Relaxed structures from a DFT study of perovskite SrTiO3 with 3 Ba for Sr in 4 formula units; lowest arrangement found, (110) film at -2% biaxial strain

They can include metastable forms, forms that only their symmetry keeps from distorting, and reference structures, such as a clean host or a free molecule. Many lattices were held, and may come from another functional. Learned potentials proposed many of the starting structures, and made any amorphous part.

A crystal, started in the perovskite structure (Ba3SrTi4O12), loosely relaxed in PBEsol while clamped as a (110) film:
{"group": "P2/m", "cell": {"a": 5.659, "b": 5.496, "c": 7.773, "beta": 90.07}, "sites": [["Ba", "1b", 0, 0.5, 0], ["Ba", "1f", 0, 0.5, 0.5], ["Ba", "1g", 0.5, 0, 0.5], ["O", "1a", 0, 0, 0], ["O", "1c", 0, 0, 0.5], ["O", "1e", 0.5, 0.5, 0], ["O", "1h", 0.5, 0.5, 0.5], ["O", "4o", 0.2479, 0.2476, 0.7535], ["O", "4o", 0.2562, 0.2484, 0.2461], ["Sr", "1d", 0.5, 0, 0], ["Ti", "2m", 0.011, 0, 0.752], ["Ti", "2n", 0.4895, 0.5, 0.2479]]}

A crystal, started in the perovskite structure (Ba3SrTi4O12), relaxed in PBEsol while clamped as a (110) film:
{"group": "Pmm2", "cell": {"a": 5.496, "b": 7.773, "c": 5.686}, "sites": [["Ba", "1a", 0, 0, 0], ["Ba", "1c", 0.5, 0, 0.5008], ["Ba", "1d", 0.5, 0.5, 0.5006], ["O", "1a", 0, 0, 0.5127], ["O", "1b", 0, 0.5, 0.5198], ["O", "1c", 0.5, 0, 0.0137], ["O", "1d", 0.5, 0.5, 0.0139], ["O", "4i", 0.2464, 0.2537, 0.2617], ["O", "4i", 0.2498, 0.2537, 0.7659], ["Sr", "1b", 0, 0.5, 0.9915], ["Ti", "2g", 0, 0.2521, 0.489], ["Ti", "2h", 0.5, 0.2521, 0.9906]]}

A crystal, started in the perovskite structure (Ba3SrTi4O12), relaxed in r2SCAN+rVV10 while clamped as a (110) film:
{"group": "Pmm2", "cell": {"a": 5.513, "b": 7.797, "c": 5.7}, "sites": [["Ba", "1a", 0, 0, 0.0004], ["Ba", "1c", 0.5, 0, 0.5012], ["Ba", "1d", 0.5, 0.5, 0.5012], ["O", "1a", 0, 0, 0.512], ["O", "1b", 0, 0.5, 0.5185], ["O", "1c", 0.5, 0, 0.0128], ["O", "1d", 0.5, 0.5, 0.0134], ["O", "4i", 0.2456, 0.254, 0.2617], ["O", "4i", 0.2502, 0.2541, 0.7663], ["Sr", "1b", 0, 0.5, 0.9932], ["Ti", "2g", 0, 0.2523, 0.4887], ["Ti", "2h", 0.5, 0.2524, 0.9902]]}

A crystal, started in the perovskite structure (Ba3SrTi4O12), relaxed in LDA while clamped as a (110) film:
{"group": "Pmm2", "cell": {"a": 5.439, "b": 7.692, "c": 5.626}, "sites": [["Ba", "1a", 0, 0, 0.0018], ["Ba", "1c", 0.5, 0, 0.5023], ["Ba", "1d", 0.5, 0.5, 0.5022], ["O", "1a", 0, 0, 0.5112], ["O", "1b", 0, 0.5, 0.518], ["O", "1c", 0.5, 0, 0.0126], ["O", "1d", 0.5, 0.5, 0.012], ["O", "4i", 0.2469, 0.2541, 0.2591], ["O", "4i", 0.2489, 0.2536, 0.7635], ["Sr", "1b", 0, 0.5, 0.995], ["Ti", "2g", 0, 0.2521, 0.4936], ["Ti", "2h", 0.5, 0.2521, 0.9948]]}
